Relaxed structures from a DFT study of N on O's site in amorphous In-Ga-Zn oxide (In:Ga:Zn = 2:3:1)

They can include metastable forms and reference structures, such as a clean host or a free molecule. Learned potentials proposed many of the starting structures, and made any amorphous part.

A periodic cell (Ga36In24NO101Zn12, charge +1), relaxed in r2SCAN:
174
Lattice="13.1329 0 0 0 13.1329 0 0 0 13.1329" pbc="T T T"
O 3.89 1.989 0.296
O 9.614 3.736 0.318
O 12.469 9.027 0.279
Ga 5.047 9.285 0.348
Ga 9.955 1.884 0.53
Ga 3.919 12.33 0.484
O 0.445 0.033 0.574
In 7.468 3.695 0.596
In 7.564 7.193 0.551
O 10.278 11.551 0.635
Ga 7.086 0.024 0.853
Ga 12.836 1.65 0.877
O 11.832 5.342 0.861
O 3.652 5.173 1.011
In 8.305 10.33 0.996
Zn 2.706 6.832 1.183
In 12.589 7.283 1.227
O 8.222 1.492 1.277
O 1.963 10.623 1.318
O 4.78 10.933 1.284
O 6.581 8.905 1.351
O 0.835 2.974 1.475
O 9.324 6.719 1.61
O 11.195 1.01 1.677
Ga 10.063 4.989 1.723
O 3.828 8.385 1.657
O 5.858 3.213 1.911
O 3.278 0.042 1.99
Ga 4.39 1.636 2.03
O 6.194 6.347 2.143
O 7.482 11.839 2.112
O 1.017 6.273 2.228
Ga 11.039 12.259 2.159
O 5.909 0.638 2.435
In 1.283 12.379 2.384
Zn 13.063 4.494 2.458
O 8.408 4.245 2.579
Ga 2.88 9.702 2.608
O 12.513 11.27 2.72
In 4.598 4.701 2.822
O 9.341 9.836 2.753
Zn 5.416 8.002 2.888
Zn 9.861 8.045 3.048
O 3.489 2.809 3.134
In 7.265 2.203 3.211
O 11.876 8.057 3.227
In 5.598 11.69 3.151
O 11.161 4.887 3.277
O 1.438 8.831 3.496
O 9.905 12.436 3.637
O 0.821 0.855 3.723
In 7.595 5.881 3.679
Ga 1.81 2.387 3.754
Ga 1.684 6.993 3.828
Ga 12.847 9.707 3.781
O 4.134 10.196 3.829
O 3.392 6.295 3.877
O 0.927 3.927 4.059
Ga 8.769 10.931 4.105
O 8.874 2.069 4.44
O 5.854 4.941 4.448
O 1.818 11.656 4.363
Zn 11.83 6.505 4.501
O 8.872 7.283 4.506
O 6.954 10.679 4.517
Ga 10.151 0.819 4.649
O 11.497 2.162 4.709
In 10.168 3.803 4.843
O 5.769 7.889 4.786
O 4.685 12.561 4.87
O 6.083 2.383 4.983
O 0.563 6.445 5.151
Ga 3.413 11.267 5.302
Ga 1.402 0.059 5.438
O 8.331 4.689 5.492
O 12.621 10.121 5.517
O 2.498 1.685 5.556
In 4.646 6.252 5.604
Ga 5.989 9.524 5.602
In 4.566 1.261 5.68
Ga 0.988 4.738 5.686
O 9.583 10.612 5.751
Ga 6.72 3.819 5.991
O 11.084 5.496 5.965
Zn 9.288 6.322 6.169
O 10.663 0.269 6.341
O 4.361 10.053 6.421
In 11.413 11.482 6.378
Ga 11.879 1.891 6.5
O 2.605 4.469 6.549
Zn 8.85 9.166 6.631
O 0.099 0.574 6.777
O 0.06 3.471 6.824
O 2.469 12.203 6.778
O 5.639 4.984 6.974
O 3.521 7.151 7.079
O 6.987 9.289 7.144
Zn 1.947 2.698 7.2
O 10.601 3.163 7.255
O 7.438 2.614 7.395
O 9.525 7.678 7.473
Ga 3.666 8.878 7.608
O 4.779 1.256 7.749
Zn 1.38 10.978 7.827
In 11.934 4.856 7.88
O 0.525 6.206 8.007
O 1.891 9.181 8.015
Ga 8.973 3.336 8.159
O 12.575 11.466 8.231
In 2.651 5.655 8.3
O 8.386 5.11 8.376
Ga 0.343 0.079 8.632
O 1.592 1.592 8.748
Ga 6.266 1.882 8.663
Ga 0.789 7.893 8.704
In 6.336 5.467 8.837
Ga 6.627 8.97 8.909
Ga 9.066 6.751 8.986
In 3.452 0.317 9.075
O 4.77 8.911 9.107
O 10.828 5.906 9.246
O 9.717 1.217 9.269
O 7.231 7.289 9.39
O 5.915 3.514 9.507
O 2.496 3.913 9.451
O 1.776 12.218 9.516
O 12.52 8.679 9.568
O 4.41 5.841 9.655
O 4.652 11.866 9.791
N 9.273 2.647 9.865
O 6.912 0.659 9.975
O 1.972 7.026 10.014
O 7.549 10.156 10.016
Zn 12.162 10.642 9.973
O 12.536 3.521 10.062
O 12.594 0.404 10.229
Ga 1.161 2.827 10.154
Ga 4.205 3.735 10.159
Ga 11.457 7.33 10.219
O 9.727 7.896 10.377
O 4.168 1.781 10.481
In 11.197 1.869 10.583
In 3.937 7.752 10.638
Ga 3.65 10.863 10.943
In 6.423 11.807 10.944
Ga 8.076 1.726 10.961
Ga 8.963 9.431 10.994
O 10.367 10.694 11.036
O 2.606 9.402 11.105
O 12.4 6.489 11.528
Ga 1.13 6.466 11.552
O 1.46 1.964 11.733
O 13.122 11.045 11.664
In 1.004 12.969 11.654
O 5.174 10.144 11.832
O 4.216 4.154 11.923
O 9.576 1.036 12.001
Zn 9.654 12.267 11.96
Ga 5.092 1.721 12.058
In 12.211 4.43 12.123
O 1.189 4.718 12.072
O 2.874 12.08 12.141
O 6.827 2.407 12.162
O 4.808 7.391 12.466
O 7.809 11.948 12.528
O 11.775 2.428 12.645
O 6.843 5.451 12.741
O 8.564 8.863 12.69
In 1.251 9.672 12.707
O 5.513 0 12.784
Ga 4.986 5.561 12.815
Zn 11.535 10.499 12.779
O 1.541 7.545 12.958
In 2.432 3.412 13.119

A periodic cell (Ga36In24NO101Zn12, charge +1), relaxed in HSE06:
174
Lattice="13.1329 0 0 0 13.1329 0 0 0 13.1329" pbc="T T T"
O 3.926 2.044 0.31
O 9.604 3.723 0.334
O 12.472 9.004 0.263
Ga 5.044 9.287 0.352
Ga 9.938 1.877 0.539
Ga 3.924 12.33 0.476
O 0.439 0.042 0.571
In 7.476 3.704 0.619
In 7.578 7.197 0.566
O 10.276 11.532 0.641
O 11.839 5.358 0.836
Ga 7.077 0.024 0.853
Ga 12.824 1.655 0.863
O 3.676 5.186 1.026
In 8.297 10.332 1.003
Zn 2.706 6.834 1.169
In 12.59 7.28 1.233
O 8.205 1.485 1.286
O 6.58 8.904 1.338
O 1.948 10.619 1.31
O 4.759 10.934 1.295
O 0.813 2.994 1.418
O 9.36 6.732 1.557
O 11.187 1.002 1.667
Ga 10.08 5.002 1.702
O 3.829 8.39 1.657
O 5.891 3.228 1.942
O 3.254 0.059 1.952
Ga 4.377 1.626 2.034
O 7.453 11.833 2.096
O 1.02 6.289 2.231
O 6.217 6.362 2.158
Ga 11.028 12.257 2.159
In 1.277 12.387 2.37
O 5.891 0.635 2.45
Zn 13.094 4.485 2.451
O 8.449 4.262 2.588
Ga 2.88 9.713 2.596
O 12.508 11.277 2.71
In 4.598 4.697 2.83
O 9.311 9.836 2.766
Zn 5.424 8.006 2.892
Zn 9.861 8.045 3.016
O 3.496 2.813 3.126
In 7.237 2.177 3.225
O 11.88 8.066 3.213
In 5.599 11.683 3.156
O 11.184 4.877 3.25
O 1.445 8.838 3.498
O 9.896 12.434 3.639
O 0.846 0.862 3.729
In 7.589 5.849 3.677
Ga 1.855 2.376 3.81
Ga 1.696 7.003 3.827
Ga 12.855 9.719 3.773
O 4.136 10.199 3.819
O 3.396 6.293 3.894
O 0.959 3.913 4.057
Ga 8.776 10.925 4.131
O 1.82 11.656 4.323
O 8.854 2.06 4.423
O 5.847 4.944 4.448
O 8.877 7.241 4.448
Zn 11.847 6.489 4.467
O 6.957 10.696 4.534
Ga 10.134 0.82 4.652
O 11.461 2.175 4.709
In 10.142 3.81 4.79
O 5.767 7.911 4.799
O 4.68 12.549 4.869
O 6.064 2.38 5.005
O 0.569 6.432 5.135
Ga 3.399 11.257 5.283
Ga 1.4 0.046 5.43
O 8.332 4.676 5.502
O 12.605 10.148 5.497
O 2.532 1.663 5.567
In 4.667 6.273 5.602
Ga 5.979 9.545 5.613
In 4.594 1.219 5.726
Ga 1.007 4.735 5.676
O 9.585 10.626 5.781
O 11.068 5.491 5.926
Ga 6.721 3.814 6
Zn 9.294 6.347 6.125
O 10.681 0.268 6.324
O 4.336 10.038 6.41
In 11.416 11.488 6.39
Ga 11.869 1.906 6.493
O 2.598 4.454 6.566
Zn 8.826 9.224 6.709
O 2.437 12.171 6.734
O 0.108 0.606 6.782
O 0.052 3.487 6.803
O 5.668 5.014 6.962
O 3.527 7.138 7.081
Zn 1.927 2.686 7.193
O 6.961 9.343 7.17
O 10.609 3.166 7.272
O 7.435 2.615 7.406
O 9.468 7.675 7.458
Ga 3.655 8.865 7.605
O 4.794 1.216 7.781
In 11.922 4.882 7.817
Zn 1.381 10.973 7.832
O 0.527 6.207 7.994
O 1.884 9.17 8.012
Ga 8.978 3.334 8.168
O 12.577 11.479 8.23
In 2.642 5.648 8.297
O 8.374 5.084 8.446
Ga 0.36 0.091 8.631
Ga 6.276 1.879 8.68
Ga 0.783 7.887 8.697
O 1.614 1.598 8.757
In 6.325 5.461 8.838
Ga 6.605 8.967 8.924
Ga 9.051 6.743 8.976
In 3.466 0.337 9.141
O 4.75 8.904 9.113
O 10.833 5.924 9.183
O 9.753 1.165 9.294
O 7.213 7.286 9.368
O 5.889 3.516 9.493
O 2.488 3.925 9.47
O 1.793 12.229 9.494
O 4.401 5.843 9.641
O 12.508 8.667 9.554
N 9.286 2.555 9.829
O 4.657 11.871 9.816
O 6.913 0.66 9.997
O 1.963 7.029 10.008
O 7.544 10.141 10.029
Zn 12.161 10.635 9.971
O 12.543 3.5 10.103
O 12.624 0.417 10.233
Ga 1.165 2.821 10.162
Ga 4.196 3.754 10.17
Ga 11.448 7.314 10.2
O 9.718 7.878 10.37
O 4.176 1.799 10.51
In 11.209 1.862 10.595
In 3.918 7.74 10.632
In 6.432 11.802 10.941
Ga 8.083 1.725 10.98
Ga 8.963 9.414 11
O 10.363 10.679 11.04
Ga 3.658 10.86 10.96
O 2.618 9.402 11.128
Ga 1.122 6.465 11.542
O 12.401 6.457 11.484
O 1.48 1.955 11.734
O 13.129 11.039 11.664
In 1.002 12.964 11.663
O 4.21 4.188 11.924
O 5.179 10.167 11.854
O 9.573 1.029 12.017
Zn 9.644 12.255 11.972
Ga 5.113 1.74 12.074
In 12.248 4.415 12.132
O 1.207 4.727 12.081
O 2.878 12.095 12.133
O 6.842 2.433 12.166
O 4.792 7.396 12.451
O 7.796 11.95 12.527
O 11.761 2.431 12.642
O 8.56 8.872 12.699
In 1.245 9.662 12.707
O 5.512 0.02 12.803
O 6.845 5.462 12.776
Ga 4.991 5.576 12.824
Zn 11.531 10.478 12.776
O 1.536 7.54 12.945
In 2.435 3.408 13.108

A periodic cell (Ga36In24O102Zn12), relaxed in r2SCAN:
174
Lattice="13.1329 0 0 0 13.1329 0 0 0 13.1329" pbc="T T T"
O 3.861 2.013 0.297
O 9.584 3.822 0.354
Ga 5.049 9.335 0.382
Ga 9.95 1.958 0.493
Ga 3.925 12.395 0.478
O 0.425 0.057 0.608
In 7.45 3.749 0.615
In 7.555 7.233 0.633
O 12.512 9.108 0.582
O 10.339 11.55 0.639
Ga 7.15 0.058 0.822
Ga 12.786 1.67 0.852
O 11.81 5.356 0.931
In 8.346 10.407 0.927
O 3.66 5.214 1.041
Zn 2.705 6.858 1.211
O 8.208 1.572 1.255
In 12.577 7.271 1.288
O 4.78 10.997 1.293
O 0.806 2.992 1.433
O 6.571 8.959 1.389
O 1.987 10.64 1.367
O 11.16 1.041 1.673
O 3.812 8.431 1.681
Ga 10.035 4.995 1.816
O 9.298 6.74 1.752
O 5.833 3.242 1.912
O 3.309 0.089 2.001
Ga 4.404 1.687 2.04
O 7.51 11.88 2.099
O 6.21 6.397 2.216
Ga 11.062 12.284 2.162
O 1.018 6.289 2.278
In 1.306 12.411 2.346
O 5.93 0.683 2.445
Zn 13.067 4.491 2.471
O 8.343 4.291 2.612
Ga 2.894 9.752 2.676
O 9.311 9.832 2.701
In 4.609 4.745 2.844
O 12.518 11.318 2.826
Zn 5.402 8.056 2.919
Zn 9.868 8.091 3.141
In 5.619 11.745 3.144
In 7.272 2.257 3.219
O 3.505 2.842 3.171
O 11.148 4.845 3.356
O 11.877 8.093 3.361
O 1.464 8.858 3.571
O 9.914 12.439 3.647
O 0.847 0.877 3.658
Ga 1.827 2.404 3.783
In 7.602 5.941 3.76
Ga 12.887 9.742 3.818
O 3.41 6.336 3.896
Ga 1.699 7.013 3.861
O 4.21 10.197 3.856
O 0.927 3.941 4.077
Ga 8.766 10.934 4.054
O 1.883 11.624 4.264
O 8.916 2.11 4.399
O 5.859 4.952 4.487
O 6.958 10.712 4.512
Zn 11.851 6.503 4.561
Ga 10.105 0.795 4.71
O 8.844 7.397 4.658
O 5.776 7.889 4.813
O 4.697 12.59 4.888
O 11.49 2.039 5.004
O 6.111 2.385 5.03
In 10.26 3.747 5
O 0.586 6.483 5.192
Ga 1.365 0.017 5.342
Ga 3.437 11.293 5.316
O 2.479 1.653 5.549
O 8.357 4.695 5.532
In 4.622 6.263 5.647
Ga 5.962 9.553 5.586
O 12.741 10.224 5.602
O 9.651 10.419 5.617
In 4.559 1.286 5.708
Ga 0.983 4.768 5.713
Ga 6.726 3.841 6.019
O 11.132 5.493 6.025
Zn 9.338 6.253 6.247
Zn 8.768 8.921 6.342
O 10.326 0.16 6.445
O 4.363 10.078 6.441
In 11.273 11.466 6.428
O 13.089 0.234 6.516
O 2.668 4.537 6.511
O 2.328 12.062 6.725
Ga 11.638 1.616 6.841
O 0.121 3.579 6.884
O 5.666 5.023 6.999
Zn 0.935 10.668 7.026
Zn 1.961 2.756 7.138
O 3.529 7.206 7.128
O 7.002 9.3 7.098
O 10.481 3.204 7.307
O 7.404 2.622 7.466
O 9.488 7.646 7.51
Ga 3.609 8.954 7.645
O 4.7 1.222 7.786
In 11.964 4.808 7.972
O 1.813 9.233 7.98
O 0.517 6.247 8.053
O 12.485 11.367 8.21
Ga 8.915 3.362 8.251
In 2.608 5.694 8.3
Ga 0.274 0 8.419
O 11.993 1.202 8.621
O 1.597 1.596 8.608
O 8.325 5.084 8.557
Ga 6.167 1.891 8.685
Ga 0.775 7.936 8.749
In 6.279 5.504 8.884
Ga 6.624 9.014 8.863
Ga 9.025 6.753 9.032
O 4.759 8.97 9.114
In 3.312 0.339 9.178
O 10.805 5.889 9.267
O 7.182 7.33 9.385
O 5.84 3.535 9.507
O 2.433 3.944 9.458
O 12.469 8.668 9.578
O 4.358 5.861 9.678
O 1.498 12.439 9.679
O 6.97 0.699 9.939
O 9.286 2.625 9.897
O 4.605 11.942 9.861
Ga 1.085 2.793 10.028
O 7.534 10.177 10.01
Zn 12.16 10.661 10.003
O 12.483 3.57 10.098
O 1.958 7.081 10.055
Ga 4.138 3.768 10.171
Ga 11.42 7.324 10.226
O 9.675 7.844 10.436
O 4.141 1.816 10.503
In 11.199 1.798 10.477
In 3.945 7.79 10.645
Ga 8.049 1.784 10.985
Ga 8.93 9.42 11.001
Ga 3.662 10.903 11.035
In 6.459 11.842 10.976
O 10.379 10.575 11.084
O 11.831 13.081 11.116
O 2.661 9.415 11.192
O 1.325 1.934 11.628
Ga 1.099 6.491 11.569
O 12.362 6.529 11.578
O 0.017 10.85 11.707
In 0.789 12.892 11.674
O 4.165 4.19 11.935
O 5.217 10.205 11.873
Zn 10.064 12.393 11.928
O 9.477 1.138 11.98
Ga 5.082 1.778 12.07
O 6.792 2.533 12.111
O 1.15 4.759 12.12
In 12.177 4.455 12.15
O 2.826 12.125 12.18
O 4.785 7.428 12.484
O 7.919 12.022 12.5
O 11.704 2.489 12.666
O 8.529 8.853 12.705
O 5.547 0.06 12.777
O 6.811 5.509 12.786
Ga 4.952 5.596 12.829
In 1.284 9.644 12.801
Zn 11.513 10.358 12.773
O 1.498 7.537 13.005
In 2.362 3.371 13.052

A periodic cell (Ga36In24NO101Zn12, net moment 1 μB), relaxed in r2SCAN:
174
Lattice="13.1329 0 0 0 13.1329 0 0 0 13.1329" pbc="T T T"
O 3.864 1.975 0.31
O 9.589 3.737 0.273
Ga 5.033 9.316 0.34
Ga 9.973 1.883 0.441
O 12.507 9.077 0.444
In 7.537 7.171 0.537
Ga 3.955 12.317 0.533
O 0.479 0.045 0.627
In 7.452 3.689 0.563
O 10.284 11.534 0.635
Ga 7.096 0.02 0.849
Ga 12.823 1.647 0.856
O 11.819 5.326 0.856
O 3.647 5.151 0.978
In 8.286 10.315 1.004
O 8.23 1.5 1.189
Zn 2.729 6.831 1.163
In 12.603 7.248 1.193
O 6.567 8.885 1.336
O 4.859 10.947 1.31
O 0.786 3.016 1.409
O 2.014 10.653 1.39
O 11.179 1.007 1.645
O 9.312 6.696 1.579
Ga 10.046 4.962 1.71
O 3.827 8.406 1.66
O 5.835 3.214 1.883
Ga 4.402 1.643 2.04
O 3.338 0.03 2.05
O 6.176 6.339 2.136
O 7.496 11.847 2.112
Ga 11.061 12.261 2.139
O 1.024 6.254 2.214
O 5.943 0.66 2.438
In 1.322 12.398 2.431
O 8.36 4.25 2.527
Zn 13.052 4.478 2.469
Ga 2.905 9.704 2.67
O 9.345 9.819 2.736
O 12.536 11.296 2.747
In 4.596 4.713 2.801
Zn 5.419 8 2.886
Zn 9.864 8.024 3.003
In 7.268 2.239 3.183
O 3.524 2.789 3.203
O 11.875 8.042 3.2
In 5.626 11.721 3.185
O 11.144 4.839 3.266
O 1.442 8.832 3.5
O 9.9 12.427 3.587
O 0.866 0.874 3.716
In 7.576 5.873 3.667
Ga 1.836 2.397 3.837
O 3.4 6.31 3.839
Ga 1.686 6.993 3.8
Ga 12.832 9.692 3.759
O 4.159 10.238 3.868
O 0.957 3.947 4.053
Ga 8.809 10.906 4.111
O 8.902 2.113 4.351
O 5.825 4.947 4.447
O 8.828 7.311 4.449
Zn 11.862 6.539 4.472
O 6.981 10.675 4.522
O 1.863 11.686 4.456
Ga 10.117 0.81 4.6
O 11.481 2.11 4.85
O 5.734 7.889 4.792
In 10.199 3.808 4.906
O 4.722 12.615 4.901
O 6.116 2.402 4.985
O 0.586 6.461 5.139
Ga 3.46 11.328 5.373
Ga 1.384 0.066 5.481
O 8.32 4.735 5.478
O 12.602 10.075 5.495
In 4.538 1.344 5.646
O 2.451 1.721 5.638
In 4.593 6.241 5.611
Ga 5.998 9.521 5.598
Ga 1.027 4.762 5.689
O 9.662 10.576 5.72
O 11.082 5.607 5.923
Ga 6.718 3.858 5.986
Zn 9.281 6.397 6.105
O 10.4 0.17 6.306
In 11.515 11.551 6.322
O 4.392 10.084 6.444
O 2.67 4.527 6.523
O 13.06 0.282 6.577
Ga 11.603 1.721 6.671
Zn 8.873 9.226 6.671
O 0.102 3.589 6.856
O 2.565 12.285 6.907
O 5.665 5.041 6.976
O 10.423 3.346 7.11
O 3.487 7.187 7.077
O 7 9.324 7.147
Zn 1.889 2.747 7.292
O 7.425 2.644 7.399
O 9.456 7.677 7.481
Ga 3.634 8.914 7.598
O 4.756 1.306 7.715
In 11.922 4.918 7.8
O 0.519 6.279 8.002
O 1.875 9.273 8.019
Zn 1.425 11.133 8.045
Ga 8.925 3.422 8.16
In 2.615 5.681 8.308
O 12.581 11.493 8.324
O 11.637 1.415 8.461
O 8.307 5.122 8.525
Ga 13.021 0.222 8.634
Ga 6.24 1.887 8.646
Ga 0.789 7.965 8.693
O 1.442 1.418 8.75
In 3.413 0.24 8.93
In 6.257 5.509 8.878
Ga 6.607 8.998 8.904
Ga 9.025 6.765 9.005
O 4.754 8.92 9.084
O 10.816 5.902 9.211
O 2.472 3.781 9.296
O 7.188 7.323 9.417
O 5.876 3.519 9.483
O 12.495 8.691 9.567
O 4.333 5.839 9.678
O 4.71 11.89 9.782
O 2.024 12.002 9.768
O 7.026 0.672 9.879
N 9.287 2.722 9.888
O 1.962 7.071 10.004
O 7.551 10.152 10.028
Ga 1.136 2.75 10.129
Ga 4.156 3.654 10.11
Zn 12.192 10.652 10.051
O 12.578 3.568 10.151
Ga 11.458 7.312 10.196
O 4.163 1.717 10.428
O 9.721 7.871 10.389
O 12.535 0.236 10.504
In 11.223 1.886 10.47
In 3.921 7.838 10.656
Ga 3.46 10.991 10.822
Ga 8.044 1.766 10.958
Ga 8.959 9.411 11.001
In 6.371 11.74 10.999
O 2.58 9.42 11.148
O 10.369 10.66 11.063
Ga 1.122 6.514 11.538
O 12.391 6.516 11.545
O 1.481 1.97 11.732
O 0.013 10.983 11.742
In 1.038 12.941 11.711
O 5.08 10.133 11.813
O 9.568 1.003 11.88
O 4.191 4.089 11.876
Ga 5.036 1.709 12.043
Zn 9.662 12.235 11.988
O 6.779 2.43 12.113
In 12.272 4.416 12.142
O 1.235 4.776 12.068
O 2.88 12.078 12.246
O 4.762 7.353 12.463
O 7.803 11.921 12.531
O 11.738 2.411 12.626
O 6.809 5.439 12.707
Ga 4.949 5.524 12.742
O 8.549 8.846 12.694
O 5.524 0.014 12.789
In 1.29 9.685 12.795
Zn 11.545 10.459 12.803
O 1.521 7.553 12.981
In 2.414 3.412 13.111

A periodic cell (Ga36In24NO101Zn12, net moment 1 μB), relaxed in HSE06:
174
Lattice="13.1329 0 0 0 13.1329 0 0 0 13.1329" pbc="T T T"
O 3.894 2.013 0.311
O 9.585 3.728 0.285
Ga 5.026 9.321 0.345
Ga 9.964 1.878 0.441
O 12.5 9.043 0.407
Ga 3.96 12.323 0.526
O 0.478 0.051 0.627
In 7.457 3.692 0.572
In 7.547 7.173 0.551
O 10.281 11.52 0.643
Ga 12.813 1.645 0.847
O 11.824 5.34 0.849
Ga 7.09 0.023 0.851
O 3.667 5.16 0.988
In 8.279 10.316 1.009
O 8.22 1.496 1.188
Zn 2.73 6.832 1.152
In 12.608 7.247 1.206
O 6.565 8.887 1.32
O 4.835 10.949 1.322
O 0.767 3.028 1.364
O 1.991 10.642 1.388
O 11.172 0.996 1.633
O 9.328 6.696 1.551
Ga 10.055 4.964 1.702
O 3.827 8.41 1.661
O 5.858 3.224 1.9
O 3.323 0.047 2.023
Ga 4.4 1.644 2.038
O 6.195 6.354 2.147
O 7.471 11.841 2.096
Ga 11.052 12.26 2.142
O 1.028 6.268 2.222
O 5.934 0.663 2.449
In 1.321 12.403 2.423
O 8.374 4.252 2.522
Zn 13.072 4.469 2.467
Ga 2.905 9.712 2.663
O 9.316 9.819 2.746
O 12.532 11.298 2.737
In 4.598 4.714 2.805
Zn 5.432 8.008 2.886
Zn 9.861 8.025 2.981
In 7.251 2.232 3.192
O 3.525 2.803 3.177
O 11.877 8.049 3.192
In 5.627 11.719 3.186
O 11.149 4.823 3.259
O 1.449 8.836 3.507
O 9.895 12.424 3.594
O 0.894 0.876 3.716
In 7.579 5.843 3.657
Ga 1.698 7 3.806
Ga 12.841 9.702 3.757
Ga 1.871 2.388 3.864
O 3.404 6.308 3.857
O 4.158 10.244 3.86
O 0.976 3.93 4.052
Ga 8.816 10.902 4.133
O 8.885 2.104 4.343
O 5.824 4.957 4.441
Zn 11.873 6.516 4.441
O 8.825 7.279 4.406
O 1.865 11.687 4.434
O 6.985 10.695 4.535
Ga 10.095 0.805 4.614
O 5.737 7.92 4.8
O 11.45 2.107 4.857
In 10.187 3.804 4.899
O 4.724 12.604 4.899
O 6.094 2.409 4.996
O 0.589 6.443 5.125
Ga 3.452 11.322 5.362
Ga 1.391 0.057 5.477
O 8.319 4.723 5.475
O 12.589 10.098 5.483
O 2.483 1.706 5.638
In 4.624 6.274 5.603
Ga 5.994 9.547 5.609
In 4.563 1.306 5.684
Ga 1.042 4.753 5.679
O 9.667 10.585 5.742
O 11.066 5.609 5.898
Ga 6.717 3.86 5.988
Zn 9.278 6.417 6.073
O 10.404 0.164 6.311
In 11.521 11.558 6.336
O 4.371 10.07 6.436
O 2.656 4.505 6.545
O 13.066 0.289 6.571
Ga 11.593 1.719 6.673
Zn 8.855 9.273 6.729
O 0.092 3.603 6.845
O 2.558 12.273 6.881
O 5.69 5.073 6.959
O 10.419 3.352 7.107
O 3.492 7.175 7.071
O 6.98 9.373 7.169
Zn 1.875 2.74 7.287
O 7.422 2.652 7.408
O 9.409 7.679 7.469
Ga 3.627 8.9 7.595
O 4.772 1.269 7.737
In 11.916 4.948 7.748
O 0.526 6.283 7.994
O 1.874 9.263 8.022
Zn 1.442 11.132 8.044
Ga 8.927 3.429 8.162
In 2.608 5.675 8.301
O 12.591 11.504 8.326
O 11.648 1.419 8.459
Ga 13.03 0.232 8.63
O 8.298 5.11 8.568
O 1.458 1.418 8.75
Ga 6.247 1.889 8.657
Ga 0.786 7.96 8.694
In 6.248 5.506 8.87
Ga 6.59 8.995 8.915
In 3.429 0.248 8.973
Ga 9.014 6.762 8.994
O 4.738 8.91 9.088
O 10.82 5.917 9.159
O 2.465 3.791 9.316
O 7.173 7.317 9.395
O 5.853 3.526 9.464
O 12.486 8.675 9.565
O 4.324 5.842 9.656
O 4.719 11.894 9.808
O 2.046 12.003 9.763
O 7.031 0.681 9.886
N 9.301 2.699 9.88
O 1.952 7.07 10.007
O 7.546 10.132 10.044
Zn 12.191 10.64 10.048
Ga 1.142 2.74 10.135
Ga 4.148 3.67 10.116
O 12.59 3.545 10.191
Ga 11.45 7.292 10.187
O 4.173 1.729 10.441
O 9.714 7.853 10.386
O 12.559 0.256 10.5
In 11.236 1.889 10.468
In 3.898 7.825 10.649
Ga 3.462 10.992 10.838
Ga 8.055 1.758 10.965
Ga 8.962 9.394 11.009
In 6.375 11.72 11.007
O 10.364 10.649 11.064
O 2.591 9.421 11.17
Ga 1.112 6.507 11.537
O 12.39 6.477 11.512
O 1.502 1.96 11.733
O 0.015 10.982 11.743
In 1.036 12.937 11.72
O 5.079 10.155 11.833
O 9.57 0.996 11.884
O 4.186 4.116 11.873
Ga 5.054 1.719 12.045
Zn 9.652 12.224 11.998
O 6.792 2.446 12.108
O 1.245 4.779 12.088
In 12.302 4.399 12.166
O 2.88 12.091 12.245
O 4.745 7.354 12.445
O 7.793 11.923 12.529
O 11.728 2.411 12.626
O 6.809 5.448 12.738
Ga 4.953 5.535 12.748
O 8.549 8.851 12.705
O 5.526 0.028 12.802
In 1.278 9.675 12.793
Zn 11.541 10.447 12.803
O 1.513 7.548 12.974
In 2.42 3.407 13.102
